Computed properties of Zr3NbW2Pd2 (Imm2)

Zr3NbW2Pd2 was modelled from Nb2WPd (Cmmm; itself a constructed crystal) by replacing 75% of the Nb by Zr in an ordered pattern.

We optimised the atoms and lattice with plane-wave r2SCAN, keeping the symmetry. For comparison we relaxed it with the hybrid HSE06 and PBEsol.

Computing times, on virtual CPUs of a shared AMD EPYC server
Method | k-points | One run
r2SCAN | 11×11×11 | 2.2 min on 2 CPUs
PBEsol | 11×11×11 | 2.5 min on 1 CPU
r2SCAN+SOC | 11×11×11 | 1.8 min on 8 CPUs
HSE06 | 9×9×9 | 2.1 min on 16 CPUs
One run is the wall time to compute the 8-atom cell from scratch, at fixed geometry with those k-points, plus any analysis of its bands, orbitals and charges, which differs between methods.

HSE06 tends to make a metal's bands too wide and its moments too large, so a GGA is often nearer to measurement. The density of states is a broadened average over interpolated bands, and can be 20% or more from the value at the Fermi level itself.

data_Zr3NbW2Pd2
_symmetry_space_group_name_H-M 'Imm2'
_symmetry_Int_Tables_number 44
_cell_length_a 3.468
_cell_length_b 4.674
_cell_length_c 17.672
_cell_angle_alpha 90
_cell_angle_beta 90
_cell_angle_gamma 90
loop_
_atom_site_label
_atom_site_fract_x
_atom_site_fract_y
_atom_site_fract_z
Zr1 0 0 0.124
Zr2 0 0 0.6273
Zr3 0 0 0.3707
Nb1 0 0 0.8789
Pd1 0.5 0 0.2482
Pd2 0 0.5 0.2549
W1 0 0.5 0.4964
W2 0.5 0 0.4997

At 0 K, r2SCAN finds no imaginary vibration at the zone centre. Its r2SCAN energy of mixing from Nb2WPd and Zr2WPd in the Cmmm structure is +12 meV/atom.

Property | r2SCAN | HSE06 | PBEsol
Formation energy (eV/atom) | −0.143 | −0.161 | −0.169
Volume per atom (Å³) | 17.90 | 17.84 | 17.39
Bulk modulus (GPa) | n/a | n/a | 172
Density of states within 0.4 eV of E_F (states/eV per atom) | 0.87 | 0.69 | 0.92
Shear modulus (GPa) | n/a | n/a | 44
Debye temperature from elasticity (K) | n/a | n/a | 255

It has no band gap in r2SCAN. It has none in HSE06 either. The machine-learned potential SevenNet-l3i5 has no result, as it relaxes the crystal to another structure.